Relaxed structures from a DFT study of Cl at the coincidence interface of Cu(111) with Ta-terminated trigonal Ta2N(0001)

They can include metastable forms and reference structures, such as a clean host or a free molecule. Learned potentials proposed many of the starting structures, and made any amorphous part.

A periodic cell (ClCu90N18Ta36), relaxed in r2SCAN with the first 31 atoms held:
145
Lattice="8.849 2.1896 0 -6.3207 6.5687 0 0 0 24.4581" pbc="T T T"
N 0.414 4.614 19.546
N 3.371 5.349 19.546
N 1.256 7.543 19.546
N -0.437 1.718 19.59
N 2.528 2.434 19.555
N 5.494 3.158 19.59
N -2.545 3.871 19.59
N -4.647 6.081 19.555
N -1.689 6.802 19.555
Ta 1.271 1.219 20.847
Ta 4.208 1.929 20.847
Ta -2.966 5.6 20.847
Ta 7.206 2.64 20.903
Ta -0.844 3.46 20.903
Ta 2.095 4.14 20.853
Ta 4.999 4.837 20.903
Ta 0.005 6.324 20.853
Ta 2.941 7.042 20.853
Cu 0.53 4.938 23.033
Cu 3.032 5.288 23.033
Cu -3.376 7.295 23.031
Cu 1.479 7.28 23.033
Cu 0.284 0.52 23.115
Cu 1.645 2.766 23.072
Cu 4.096 3.133 23.115
Cu -1.868 5.094 23.115
Cu -4.493 5.151 23.072
Cu -0.961 7.4 23.072
Cu -0.794 2.678 23.284
Cu 6.504 2.988 23.284
Cu 5.651 5.271 23.284
Cu 2.957 2.194 0.713
Cu 1.738 4.378 0.674
Cu 0.38 6.54 0.676
Cu -4.64 6.594 0.716
Cu -2.123 6.573 0.71
Cu 2.93 6.635 0.674
Cu 0.465 2.15 0.803
Cu 5.406 2.186 0.805
Cu 7.939 2.19 0.755
Cu -0.804 4.34 0.752
Cu -3.354 4.456 0.799
Cu 4.232 4.452 0.753
Cu -2.11 2.2 0.877
Cu -0.832 1.472 2.84
Cu 1.7 1.478 2.818
Cu 4.197 1.466 2.818
Cu -2.111 3.684 2.834
Cu 0.436 3.676 2.797
Cu 2.951 3.671 2.783
Cu 5.462 3.664 2.837
Cu -3.381 5.875 2.818
Cu -0.851 5.858 2.778
Cu 1.683 5.86 2.758
Cu 4.198 5.873 2.804
Cu 0.413 8.031 2.803
Cu 2.944 8.051 2.788
Cu 0.421 0.752 4.866
Cu 2.942 0.757 4.87
Cu 6.746 2.945 4.866
Cu -0.842 2.956 4.862
Cu 1.679 2.958 4.857
Cu 4.208 2.952 4.862
Cu -4.645 5.132 4.871
Cu -2.107 5.136 4.861
Cu 0.415 5.146 4.851
Cu 2.937 5.14 4.867
Cu 5.471 5.138 4.867
Cu -0.84 7.326 4.861
Cu 1.686 7.32 4.869
Cu -2.099 2.232 6.909
Cu 0.406 2.233 6.906
Cu 2.949 2.248 6.881
Cu 5.496 2.232 6.906
Cu 7.997 2.226 6.931
Cu -3.374 4.4 6.92
Cu -0.841 4.399 6.937
Cu 1.662 4.43 6.933
Cu 4.218 4.437 6.92
Cu -4.66 6.606 6.912
Cu -2.105 6.58 6.883
Cu 0.42 6.595 6.948
Cu 2.942 6.609 6.977
Cu 4.227 1.476 8.841
Cu 1.691 1.573 8.891
Cu 5.507 3.717 8.937
Cu 2.993 3.755 8.929
Cu -3.42 5.867 8.892
Cu -0.85 1.532 8.992
Cu -2.125 3.676 9.017
Cu -0.866 5.807 8.985
Cu 0.4 8.041 9.016
Cu 2.878 8.137 9.028
Cu 0.44 3.667 9.053
Cu 1.681 5.878 9.073
Cu 4.22 5.931 9.077
Cu 2.935 0.777 10.764
Cu 0.58 1.193 11.109
Cu 2.034 3.089 11.065
Cu -2.528 5.058 11.094
Cu -0.976 6.849 11.125
Cu 7.088 3.005 11.16
Cu -0.941 3.123 11.187
Cu 0.516 4.993 11.183
Cu 5.423 5.065 11.162
Cu 3.025 5.337 11.19
Cu -4.918 5.462 11.152
Cu 1.493 7.311 11.189
Cl 4.8 2.623 11.351
Ta 0.827 2.932 13.344
Ta 3.754 3.634 13.319
Ta -1.231 5.13 13.343
Ta -3.418 7.247 13.309
Ta 2.495 8.716 13.339
Ta 5.906 1.479 13.36
Ta 1.678 5.828 13.394
Ta 4.625 6.514 13.351
Ta -2.082 2.223 13.453
N -4.645 6.069 14.641
N -0.402 1.676 14.662
N 2.512 2.409 14.653
N 5.452 3.16 14.662
N -2.537 3.924 14.666
N 0.413 4.612 14.684
N 3.36 5.323 14.672
N -1.709 6.808 14.658
N 1.24 7.535 14.684
Ta 1.248 1.207 15.933
Ta 4.203 1.943 15.926
Ta 7.153 2.67 15.949
Ta -0.86 3.395 15.934
Ta 5.043 4.858 15.943
Ta -2.962 5.587 15.936
Ta 2.943 7.053 15.947
Ta 2.091 4.125 15.952
Ta -0.015 6.317 15.952
Ta 5.892 1.459 18.293
Ta 8.843 2.191 18.295
Ta 0.834 2.91 18.293
Ta 3.793 3.64 18.296
Ta 6.735 4.372 18.308
Ta -1.276 5.098 18.295
Ta 1.679 5.833 18.282
Ta 4.632 6.562 18.293
Ta -3.375 7.293 18.284

A periodic cell (ClCu91N18Ta36), relaxed in r2SCAN with the first 31 atoms held:
146
Lattice="8.849 2.1896 0 -6.3207 6.5687 0 0 0 24.4581" pbc="T T T"
N 0.414 4.614 19.546
N 3.371 5.349 19.546
N 1.256 7.543 19.546
N -0.437 1.718 19.59
N 2.528 2.434 19.555
N 5.494 3.158 19.59
N -2.545 3.871 19.59
N -4.647 6.081 19.555
N -1.689 6.802 19.555
Ta 1.271 1.219 20.847
Ta 4.208 1.929 20.847
Ta -2.966 5.6 20.847
Ta 7.206 2.64 20.903
Ta -0.844 3.46 20.903
Ta 2.095 4.14 20.853
Ta 4.999 4.837 20.903
Ta 0.005 6.324 20.853
Ta 2.941 7.042 20.853
Cu 0.53 4.938 23.033
Cu 3.032 5.288 23.033
Cu -3.376 7.295 23.031
Cu 1.479 7.28 23.033
Cu 0.284 0.52 23.115
Cu 1.645 2.766 23.072
Cu 4.096 3.133 23.115
Cu -1.868 5.094 23.115
Cu -4.493 5.151 23.072
Cu -0.961 7.4 23.072
Cu -0.794 2.678 23.284
Cu 6.504 2.988 23.284
Cu 5.651 5.271 23.284
Cu 2.919 2.204 0.7
Cu 7.898 2.198 0.743
Cu -0.841 4.349 0.73
Cu 1.703 4.391 0.66
Cu 4.195 4.463 0.731
Cu 0.338 6.549 0.657
Cu -4.684 6.606 0.694
Cu -2.165 6.582 0.688
Cu 2.89 6.649 0.654
Cu 0.429 2.161 0.789
Cu 5.365 2.194 0.785
Cu -3.394 4.468 0.771
Cu 6.7 4.397 0.857
Cu 2.885 3.69 2.745
Cu -0.926 5.88 2.741
Cu 1.611 5.886 2.726
Cu -0.905 1.488 2.806
Cu 1.625 1.495 2.786
Cu 4.127 1.48 2.788
Cu -2.185 3.709 2.784
Cu 0.367 3.701 2.756
Cu 5.395 3.677 2.802
Cu -3.468 5.899 2.768
Cu 4.127 5.894 2.756
Cu 0.342 8.047 2.789
Cu 2.865 8.067 2.765
Cu 0.305 0.771 4.819
Cu 2.828 0.783 4.818
Cu -0.951 2.993 4.782
Cu 1.579 2.989 4.787
Cu 4.109 2.97 4.809
Cu 6.649 2.967 4.837
Cu -4.762 5.15 4.82
Cu -2.241 5.183 4.78
Cu 0.311 5.189 4.793
Cu 2.841 5.175 4.801
Cu 5.374 5.162 4.798
Cu -0.943 7.345 4.837
Cu 1.577 7.346 4.871
Cu 0.262 2.265 6.783
Cu 2.807 2.271 6.81
Cu -3.526 4.411 6.843
Cu -1.042 4.495 6.777
Cu 1.549 4.48 6.821
Cu 4.091 4.464 6.825
Cu 6.637 4.475 6.841
Cu -4.809 6.619 6.836
Cu -2.259 6.635 6.838
Cu 5.363 2.257 6.855
Cu 7.856 2.257 6.945
Cu 0.276 6.631 6.968
Cu 2.804 6.632 6.967
Cu 0.126 3.807 8.681
Cu 4.054 1.526 8.812
Cu 1.465 1.579 8.775
Cu 2.851 3.772 8.813
Cu 5.401 3.78 8.809
Cu -3.587 5.831 8.786
Cu -1.017 1.596 8.959
Cu -2.301 3.74 8.978
Cu -1.075 5.904 8.992
Cu 4.055 5.92 9.033
Cu 2.737 8.14 9.031
Cu 1.508 5.89 9.086
Cu 0.218 8.102 9.054
Cu 1.247 3.326 10.536
Cu -3.64 7.193 10.609
Cu 4.352 3.042 10.714
Cu 0.183 1.03 11.014
Cu -1.077 3.151 11.143
Cu -2.506 5.162 11.107
Cu 2.876 5.278 11.142
Cu -1.183 7.252 11.07
Cu 6.629 2.992 11.162
Cu 5.317 5.178 11.162
Cu 0.211 5.29 11.21
Cu -5.004 5.353 11.168
Cu 1.41 7.421 11.217
Cl 2.61 2.409 11.9
Ta 0.796 2.938 13.341
Ta -2.086 2.182 13.398
Ta 3.866 3.69 13.405
Ta -1.243 5.097 13.388
Ta 1.692 5.835 13.406
Ta 4.653 6.522 13.39
Ta -3.333 7.167 13.351
Ta -0.365 8.027 13.381
Ta 2.536 8.713 13.37
N -0.388 1.698 14.667
N 2.541 2.41 14.686
N 5.493 3.151 14.7
N -2.508 3.882 14.697
N 0.439 4.596 14.694
N 3.385 5.335 14.706
N -4.616 6.071 14.683
N -1.677 6.808 14.682
N 1.278 7.532 14.696
Ta 1.277 1.208 15.962
Ta 4.228 1.937 15.968
Ta 7.177 2.67 15.955
Ta -0.83 3.394 15.971
Ta 2.118 4.126 15.977
Ta 5.074 4.861 15.981
Ta -2.935 5.582 15.97
Ta 0.01 6.317 15.957
Ta 2.963 7.05 15.961
Ta 8.846 2.188 18.298
Ta 0.836 2.909 18.309
Ta 3.796 3.639 18.311
Ta 6.74 4.37 18.324
Ta -1.27 5.099 18.305
Ta 1.682 5.835 18.29
Ta 4.636 6.561 18.308
Ta -3.373 7.291 18.301
Ta -0.423 8.026 18.298

A slab (ClCu91N18Ta36), relaxed in r2SCAN with the first 31 atoms held:
146
Lattice="8.849 2.1896 0 -6.3207 6.5687 0 0 0 35.14" pbc="T T F"
N -0.431 1.711 12.709
N 2.533 2.427 12.674
N 5.499 3.151 12.709
N -2.539 3.864 12.709
N 0.419 4.607 12.664
N 3.376 5.342 12.664
N -4.642 6.074 12.674
N -1.684 6.795 12.674
N 1.262 7.536 12.664
Ta 1.276 1.212 13.966
Ta 4.213 1.922 13.966
Ta 7.211 2.633 14.022
Ta -0.839 3.453 14.022
Ta 2.1 4.133 13.972
Ta 5.005 4.83 14.022
Ta -2.961 5.592 13.966
Ta 0.01 6.317 13.972
Ta 2.946 7.035 13.972
Cu 0.289 0.513 16.234
Cu 1.651 2.758 16.191
Cu 4.101 3.126 16.234
Cu 0.535 4.931 16.152
Cu -4.488 5.143 16.191
Cu -1.862 5.087 16.234
Cu 3.038 5.28 16.152
Cu -3.371 7.288 16.15
Cu 1.484 7.273 16.152
Cu -0.956 7.393 16.191
Cu -0.789 2.671 16.403
Cu 6.509 2.981 16.403
Cu 5.657 5.264 16.403
Cl -0.42 1.695 4.636
Ta 6.71 4.379 6.448
Ta 0.865 2.933 6.453
Ta 3.796 3.633 6.512
Ta -4.207 4.374 6.513
Ta -1.268 5.113 6.506
Ta 1.678 5.832 6.518
Ta -3.358 7.285 6.506
Ta -0.431 8.01 6.506
Ta 2.534 8.719 6.452
N -0.424 1.694 7.735
N 2.517 2.423 7.78
N 5.49 3.16 7.781
N -2.521 3.87 7.781
N 0.419 4.598 7.782
N 3.375 5.342 7.786
N -4.645 6.079 7.78
N -1.685 6.802 7.792
N 1.269 7.546 7.782
Ta 1.26 1.209 9.042
Ta 4.214 1.938 9.049
Ta 7.166 2.67 9.046
Ta -0.841 3.391 9.046
Ta -2.951 5.585 9.049
Ta 2.11 4.128 9.057
Ta 5.056 4.857 9.059
Ta 0.002 6.314 9.051
Ta 2.95 7.045 9.057
Ta 0.839 2.905 11.402
Ta 3.797 3.633 11.404
Ta 6.742 4.368 11.423
Ta -1.269 5.095 11.398
Ta 1.685 5.828 11.393
Ta 4.641 6.556 11.402
Ta -3.371 7.287 11.389
Ta -0.421 8.023 11.397
Ta 2.53 8.753 11.403
Cu 2.962 2.175 18.297
Cu 7.944 2.173 18.34
Cu -0.799 4.322 18.34
Cu 1.742 4.357 18.256
Cu 4.238 4.433 18.339
Cu 0.382 6.523 18.256
Cu -4.633 6.575 18.297
Cu -2.117 6.556 18.297
Cu 2.937 6.617 18.256
Cu 0.468 2.131 18.39
Cu 5.412 2.171 18.389
Cu -3.346 4.436 18.389
Cu 6.744 4.372 18.468
Cu 1.687 5.831 20.332
Cu -0.829 1.444 20.441
Cu 1.704 1.446 20.413
Cu 4.201 1.44 20.413
Cu 0.441 3.643 20.392
Cu 2.955 3.64 20.373
Cu 5.465 3.637 20.44
Cu -2.103 3.658 20.44
Cu -0.845 5.83 20.373
Cu 4.206 5.848 20.391
Cu -3.373 5.851 20.413
Cu 0.414 8.006 20.393
Cu 2.951 8.026 20.373
Cu 0.423 5.105 22.44
Cu 2.944 5.098 22.439
Cu 1.688 7.283 22.439
Cu 0.428 0.713 22.474
Cu -0.838 2.912 22.477
Cu 1.687 2.91 22.462
Cu 4.205 2.906 22.474
Cu 6.742 2.903 22.477
Cu -4.637 5.099 22.461
Cu -2.106 5.109 22.474
Cu 5.473 5.101 22.477
Cu -3.372 7.289 22.486
Cu -0.844 7.287 22.462
Cu 0.42 2.181 24.533
Cu 2.944 2.184 24.538
Cu 5.473 2.183 24.534
Cu 8.005 2.177 24.527
Cu -3.372 4.374 24.532
Cu -0.842 4.376 24.525
Cu 1.682 4.374 24.516
Cu 4.206 4.374 24.526
Cu 6.74 4.372 24.534
Cu -4.636 6.559 24.538
Cu -2.107 6.565 24.538
Cu 0.421 6.563 24.517
Cu 2.947 6.56 24.517
Cu -0.847 1.445 26.586
Cu 1.68 1.447 26.593
Cu 4.209 1.449 26.593
Cu -2.109 3.639 26.586
Cu 0.418 3.638 26.583
Cu 2.942 3.639 26.586
Cu 5.471 3.64 26.587
Cu -3.374 5.827 26.593
Cu -0.844 5.829 26.586
Cu 1.681 5.828 26.579
Cu 4.208 5.828 26.585
Cu 0.417 8.017 26.584
Cu 2.946 8.014 26.587
Cu 0.416 0.716 28.631
Cu -0.847 2.906 28.628
Cu 1.68 2.907 28.63
Cu 4.209 2.908 28.631
Cu 6.737 2.907 28.628
Cu -4.639 5.096 28.631
Cu -2.109 5.097 28.631
Cu 0.419 5.096 28.627
Cu 2.945 5.097 28.628
Cu 5.474 5.098 28.628
Cu -3.375 7.286 28.636
Cu -0.845 7.287 28.63
Cu 1.682 7.285 28.627

A slab (ClCu91N18Ta36), relaxed in r2SCAN with the first 31 atoms held:
146
Lattice="8.849 2.1896 0 -6.3207 6.5687 0 0 0 35.14" pbc="T T F"
N -0.431 1.711 12.709
N 2.533 2.427 12.674
N 5.499 3.151 12.709
N -2.539 3.864 12.709
N 0.419 4.607 12.664
N 3.376 5.342 12.664
N -4.642 6.074 12.674
N -1.684 6.795 12.674
N 1.262 7.536 12.664
Ta 1.276 1.212 13.966
Ta 4.213 1.922 13.966
Ta 7.211 2.633 14.022
Ta -0.839 3.453 14.022
Ta 2.1 4.133 13.972
Ta 5.005 4.83 14.022
Ta -2.961 5.592 13.966
Ta 0.01 6.317 13.972
Ta 2.946 7.035 13.972
Cu 0.289 0.513 16.234
Cu 1.651 2.758 16.191
Cu 4.101 3.126 16.234
Cu 0.535 4.931 16.152
Cu -4.488 5.143 16.191
Cu -1.862 5.087 16.234
Cu 3.038 5.28 16.152
Cu -3.371 7.288 16.15
Cu 1.484 7.273 16.152
Cu -0.956 7.393 16.191
Cu -0.789 2.671 16.403
Cu 6.509 2.981 16.403
Cu 5.657 5.264 16.403
Cl 7.163 2.664 4.613
Ta 2.947 0.731 6.489
Ta -2.11 2.192 6.472
Ta 0.86 2.928 6.52
Ta 3.768 3.648 6.52
Ta -1.254 5.094 6.49
Ta 1.692 5.804 6.525
Ta 4.628 6.55 6.491
Ta -0.429 8.011 6.475
Ta 2.538 8.746 6.475
N -0.434 1.683 7.775
N 2.531 2.413 7.79
N 5.494 3.15 7.775
N -2.53 3.89 7.78
N 0.411 4.612 7.792
N 3.381 5.347 7.792
N -4.625 6.069 7.779
N -1.693 6.795 7.779
N 1.26 7.548 7.776
Ta 1.262 1.205 9.037
Ta 4.217 1.936 9.038
Ta -0.844 3.393 9.041
Ta 5.06 4.855 9.042
Ta -0.001 6.317 9.04
Ta 2.948 7.048 9.04
Ta 7.163 2.666 9.064
Ta 2.108 4.126 9.053
Ta -2.95 5.585 9.056
Ta 0.838 2.904 11.396
Ta 3.798 3.633 11.398
Ta 6.742 4.367 11.421
Ta -1.268 5.096 11.399
Ta 1.686 5.829 11.388
Ta 4.64 6.554 11.398
Ta -3.371 7.288 11.39
Ta -0.422 8.022 11.4
Ta 2.53 8.752 11.4
Cu 2.961 2.167 18.296
Cu 7.942 2.163 18.339
Cu -0.802 4.314 18.34
Cu 1.74 4.348 18.255
Cu 4.236 4.424 18.339
Cu -2.119 6.547 18.297
Cu 0.38 6.513 18.255
Cu -4.635 6.566 18.297
Cu 2.935 6.608 18.257
Cu 0.466 2.121 18.389
Cu 5.411 2.162 18.388
Cu -3.348 4.427 18.391
Cu 6.742 4.364 18.468
Cu 1.684 5.815 20.332
Cu -0.832 1.427 20.439
Cu 1.702 1.43 20.412
Cu 4.198 1.424 20.411
Cu -2.106 3.642 20.44
Cu 0.437 3.626 20.392
Cu 2.951 3.623 20.372
Cu 5.462 3.621 20.439
Cu -3.377 5.834 20.413
Cu -0.848 5.813 20.373
Cu 4.203 5.831 20.392
Cu 0.411 7.989 20.391
Cu 2.948 8.009 20.373
Cu 0.418 5.081 22.439
Cu 2.939 5.075 22.438
Cu 1.683 7.259 22.437
Cu 0.423 0.69 22.472
Cu -0.843 2.889 22.476
Cu 1.682 2.886 22.46
Cu 4.201 2.883 22.472
Cu 6.738 2.879 22.475
Cu -4.641 5.076 22.46
Cu -2.111 5.085 22.473
Cu 5.469 5.078 22.476
Cu -3.376 7.266 22.484
Cu -0.849 7.264 22.46
Cu 7.999 2.147 24.524
Cu 0.414 2.15 24.531
Cu 2.938 2.154 24.536
Cu 5.468 2.153 24.531
Cu -3.379 4.344 24.531
Cu -0.848 4.346 24.524
Cu 1.675 4.344 24.514
Cu 4.2 4.344 24.524
Cu 6.734 4.342 24.532
Cu -4.642 6.529 24.536
Cu -2.113 6.535 24.536
Cu 0.414 6.532 24.514
Cu 2.941 6.53 24.515
Cu -0.854 1.409 26.583
Cu 1.673 1.411 26.59
Cu 4.201 1.413 26.59
Cu -2.116 3.603 26.584
Cu 0.41 3.602 26.581
Cu 2.934 3.603 26.584
Cu 5.463 3.604 26.584
Cu -3.381 5.791 26.59
Cu -0.852 5.793 26.583
Cu 1.674 5.792 26.577
Cu 4.201 5.792 26.582
Cu 0.41 7.98 26.581
Cu 2.939 7.978 26.584
Cu 0.408 0.675 28.627
Cu -0.855 2.866 28.624
Cu 1.672 2.866 28.626
Cu 4.2 2.868 28.627
Cu 6.728 2.867 28.623
Cu -4.647 5.055 28.627
Cu -2.117 5.056 28.627
Cu 0.41 5.056 28.623
Cu 2.936 5.057 28.624
Cu 5.465 5.057 28.624
Cu -3.383 7.245 28.632
Cu -0.854 7.247 28.625
Cu 1.673 7.245 28.623

A slab (ClCu91N18Ta36), relaxed in r2SCAN with the first 31 atoms held:
146
Lattice="8.849 2.1896 0 -6.3207 6.5687 0 0 0 35.14" pbc="T T F"
N -0.431 1.711 12.709
N 2.533 2.427 12.674
N 5.499 3.151 12.709
N -2.539 3.864 12.709
N 0.419 4.607 12.664
N 3.376 5.342 12.664
N -4.642 6.074 12.674
N -1.684 6.795 12.674
N 1.262 7.536 12.664
Ta 1.276 1.212 13.966
Ta 4.213 1.922 13.966
Ta 7.211 2.633 14.022
Ta -0.839 3.453 14.022
Ta 2.1 4.133 13.972
Ta 5.005 4.83 14.022
Ta -2.961 5.592 13.966
Ta 0.01 6.317 13.972
Ta 2.946 7.035 13.972
Cu 0.289 0.513 16.234
Cu 1.651 2.758 16.191
Cu 4.101 3.126 16.234
Cu 0.535 4.931 16.152
Cu -4.488 5.143 16.191
Cu -1.862 5.087 16.234
Cu 3.038 5.28 16.152
Cu -3.371 7.288 16.15
Cu 1.484 7.273 16.152
Cu -0.956 7.393 16.191
Cu -0.789 2.671 16.403
Cu 6.509 2.981 16.403
Cu 5.657 5.264 16.403
Ta 0.84 2.911 6.502
Ta 3.793 3.641 6.502
Ta 6.741 4.371 6.498
Ta -1.265 5.099 6.502
Ta 1.685 5.83 6.507
Ta 4.635 6.559 6.503
Ta -3.372 7.29 6.502
Ta -0.422 8.021 6.502
Ta 2.526 8.751 6.502
N -0.424 1.693 7.779
N 2.528 2.422 7.778
N 5.48 3.155 7.779
N -2.528 3.88 7.779
N 0.419 4.61 7.78
N 3.374 5.341 7.78
N -4.636 6.072 7.778
N -1.686 6.802 7.778
N 1.263 7.535 7.78
Ta 1.264 1.207 9.038
Ta 4.214 1.936 9.039
Ta 7.162 2.666 9.043
Ta -0.843 3.395 9.043
Ta 2.108 4.126 9.042
Ta 5.057 4.856 9.043
Ta -2.95 5.585 9.039
Ta -0.001 6.314 9.041
Ta 2.949 7.046 9.041
Ta 0.839 2.905 11.396
Ta 3.797 3.634 11.398
Ta 6.742 4.368 11.417
Ta -1.269 5.096 11.397
Ta 1.685 5.827 11.387
Ta 4.641 6.555 11.396
Ta -3.371 7.287 11.388
Ta -0.422 8.023 11.396
Ta 2.53 8.753 11.396
Cu 2.962 2.17 18.295
Cu 7.943 2.167 18.339
Cu -0.801 4.318 18.338
Cu 1.74 4.352 18.256
Cu 4.237 4.429 18.34
Cu 0.38 6.518 18.257
Cu -4.635 6.569 18.297
Cu -2.119 6.55 18.297
Cu 2.935 6.612 18.255
Cu 0.467 2.124 18.389
Cu 5.411 2.165 18.389
Cu -3.348 4.431 18.39
Cu 6.743 4.368 18.467
Cu 1.685 5.822 20.33
Cu -0.832 1.434 20.438
Cu 1.705 1.436 20.413
Cu 4.198 1.431 20.411
Cu -2.106 3.65 20.44
Cu 0.437 3.632 20.39
Cu 2.953 3.63 20.37
Cu 5.463 3.628 20.438
Cu -3.375 5.841 20.412
Cu -0.849 5.819 20.374
Cu 4.203 5.84 20.393
Cu 0.413 7.997 20.39
Cu 2.95 8.016 20.373
Cu 0.421 5.09 22.436
Cu 2.94 5.084 22.436
Cu 1.686 7.27 22.435
Cu 0.426 0.701 22.468
Cu -0.842 2.899 22.475
Cu 1.684 2.898 22.458
Cu 4.202 2.892 22.471
Cu 6.74 2.889 22.473
Cu -4.638 5.09 22.466
Cu -2.112 5.094 22.479
Cu 5.47 5.088 22.474
Cu -3.371 7.273 22.489
Cu -0.846 7.273 22.457
Cu 0.418 2.167 24.528
Cu 2.939 2.171 24.533
Cu 5.468 2.164 24.525
Cu 8.004 2.159 24.519
Cu -3.385 4.35 24.537
Cu -0.841 4.358 24.521
Cu 1.678 4.356 24.516
Cu 4.199 4.355 24.522
Cu 6.736 4.356 24.526
Cu -2.1 6.542 24.543
Cu 0.421 6.542 24.512
Cu 2.942 6.539 24.512
Cu -4.64 6.553 24.543
Cu -0.848 1.423 26.569
Cu 1.677 1.448 26.613
Cu 4.2 1.429 26.574
Cu -2.111 3.622 26.568
Cu 0.421 3.622 26.599
Cu 2.931 3.624 26.602
Cu 5.467 3.623 26.57
Cu -3.378 5.806 26.572
Cu -0.83 5.797 26.607
Cu 1.676 5.799 26.595
Cu 4.186 5.798 26.607
Cu 0.411 7.994 26.567
Cu 2.945 7.99 26.568
Cu 0.406 0.683 28.616
Cu -0.883 2.864 28.592
Cu 4.238 2.868 28.595
Cu 6.733 2.884 28.615
Cu -4.637 5.09 28.615
Cu -2.131 5.071 28.614
Cu 5.481 5.075 28.614
Cu -3.368 7.248 28.619
Cu -0.856 7.274 28.616
Cu 1.675 7.3 28.591
Cu 1.677 2.828 28.678
Cu 0.367 5.099 28.676
Cu 2.986 5.102 28.678
Cl 1.674 4.335 30.493

A slab (ClCu90N18Ta36), relaxed in r2SCAN with the first 31 atoms held:
145
Lattice="8.849 2.1896 0 -6.3207 6.5687 0 0 0 35.14" pbc="T T F"
N -0.431 1.711 12.709
N 2.533 2.427 12.674
N 5.499 3.151 12.709
N -2.539 3.864 12.709
N 0.419 4.607 12.664
N 3.376 5.342 12.664
N -4.642 6.074 12.674
N -1.684 6.795 12.674
N 1.262 7.536 12.664
Ta 1.276 1.212 13.966
Ta 4.213 1.922 13.966
Ta 7.211 2.633 14.022
Ta -0.839 3.453 14.022
Ta 2.1 4.133 13.972
Ta 5.005 4.83 14.022
Ta -2.961 5.592 13.966
Ta 0.01 6.317 13.972
Ta 2.946 7.035 13.972
Cu 0.289 0.513 16.234
Cu 1.651 2.758 16.191
Cu 4.101 3.126 16.234
Cu 0.535 4.931 16.152
Cu -4.488 5.143 16.191
Cu -1.862 5.087 16.234
Cu 3.038 5.28 16.152
Cu -3.371 7.288 16.15
Cu 1.484 7.273 16.152
Cu -0.956 7.393 16.191
Cu -0.789 2.671 16.403
Cu 6.509 2.981 16.403
Cu 5.657 5.264 16.403
Cl 2.527 2.425 4.638
Ta 0.809 2.919 6.452
Ta 3.817 3.662 6.452
Ta 6.743 4.363 6.509
Ta -1.259 5.104 6.513
Ta 1.682 5.844 6.513
Ta 4.628 6.561 6.513
Ta -3.364 7.258 6.451
Ta -0.408 8.016 6.507
Ta 2.517 8.74 6.507
N 2.528 2.423 7.734
N -0.413 1.699 7.781
N 5.467 3.155 7.781
N -2.527 3.88 7.785
N 0.426 4.598 7.782
N 3.374 5.328 7.782
N -4.629 6.084 7.78
N -1.697 6.809 7.78
N 1.263 7.535 7.794
Ta 1.267 1.21 9.042
Ta 4.21 1.938 9.043
Ta 2.109 4.122 9.046
Ta 7.162 2.668 9.053
Ta -0.845 3.396 9.059
Ta 5.058 4.858 9.059
Ta -2.95 5.584 9.055
Ta -0.002 6.313 9.051
Ta 2.951 7.046 9.051
Ta 0.839 2.905 11.402
Ta 3.797 3.634 11.404
Ta 6.743 4.367 11.423
Ta -1.269 5.097 11.403
Ta 1.686 5.827 11.388
Ta 4.64 6.556 11.402
Ta -3.371 7.287 11.395
Ta -0.422 8.022 11.397
Ta 2.531 8.753 11.397
Cu 2.963 2.171 18.296
Cu 7.943 2.166 18.338
Cu -0.8 4.317 18.34
Cu 1.742 4.351 18.255
Cu 4.237 4.428 18.34
Cu 0.381 6.517 18.255
Cu -4.633 6.57 18.298
Cu -2.118 6.55 18.298
Cu 2.936 6.612 18.256
Cu 0.467 2.125 18.389
Cu 5.412 2.166 18.388
Cu -3.347 4.431 18.39
Cu 6.744 4.367 18.468
Cu 1.686 5.821 20.331
Cu -0.831 1.434 20.438
Cu 1.704 1.438 20.413
Cu 4.2 1.432 20.411
Cu -2.105 3.648 20.441
Cu 0.439 3.631 20.392
Cu 2.952 3.63 20.373
Cu 5.462 3.628 20.439
Cu -3.373 5.842 20.414
Cu -0.846 5.819 20.372
Cu 4.204 5.839 20.392
Cu 0.413 7.996 20.39
Cu 2.95 8.018 20.372
Cu 0.423 5.091 22.438
Cu 2.941 5.088 22.439
Cu 1.688 7.272 22.433
Cu 0.428 0.704 22.471
Cu -0.839 2.898 22.477
Cu 1.685 2.899 22.468
Cu 4.2 2.895 22.473
Cu 6.74 2.892 22.472
Cu -4.637 5.09 22.46
Cu -2.106 5.096 22.474
Cu 5.471 5.089 22.477
Cu -3.372 7.28 22.486
Cu -0.845 7.275 22.457
Cu 0.421 2.166 24.541
Cu 2.94 2.17 24.546
Cu 5.469 2.166 24.524
Cu 8.004 2.165 24.518
Cu -3.374 4.359 24.528
Cu -0.837 4.355 24.521
Cu 1.68 4.356 24.524
Cu 4.197 4.356 24.522
Cu 6.736 4.354 24.53
Cu -2.106 6.549 24.533
Cu 0.422 6.545 24.506
Cu 2.944 6.546 24.512
Cu -4.637 6.551 24.535
Cu -0.843 1.431 26.582
Cu 4.2 1.434 26.588
Cu 1.679 1.453 26.628
Cu -2.108 3.624 26.573
Cu 0.435 3.608 26.615
Cu 2.921 3.61 26.619
Cu 5.465 3.623 26.57
Cu -3.379 5.81 26.58
Cu -0.845 5.807 26.569
Cu 1.681 5.802 26.574
Cu 4.208 5.808 26.571
Cu 0.416 7.998 26.566
Cu 2.947 7.999 26.57
Cu 0.401 0.675 28.595
Cu -0.872 2.886 28.592
Cu 4.232 2.888 28.594
Cu 6.742 2.887 28.618
Cu -4.636 5.085 28.623
Cu -2.106 5.07 28.622
Cu 0.407 5.099 28.589
Cu 2.956 5.101 28.592
Cu 5.464 5.078 28.62
Cu -3.362 7.245 28.601
Cu -0.85 7.273 28.62
Cu 1.676 7.261 28.617
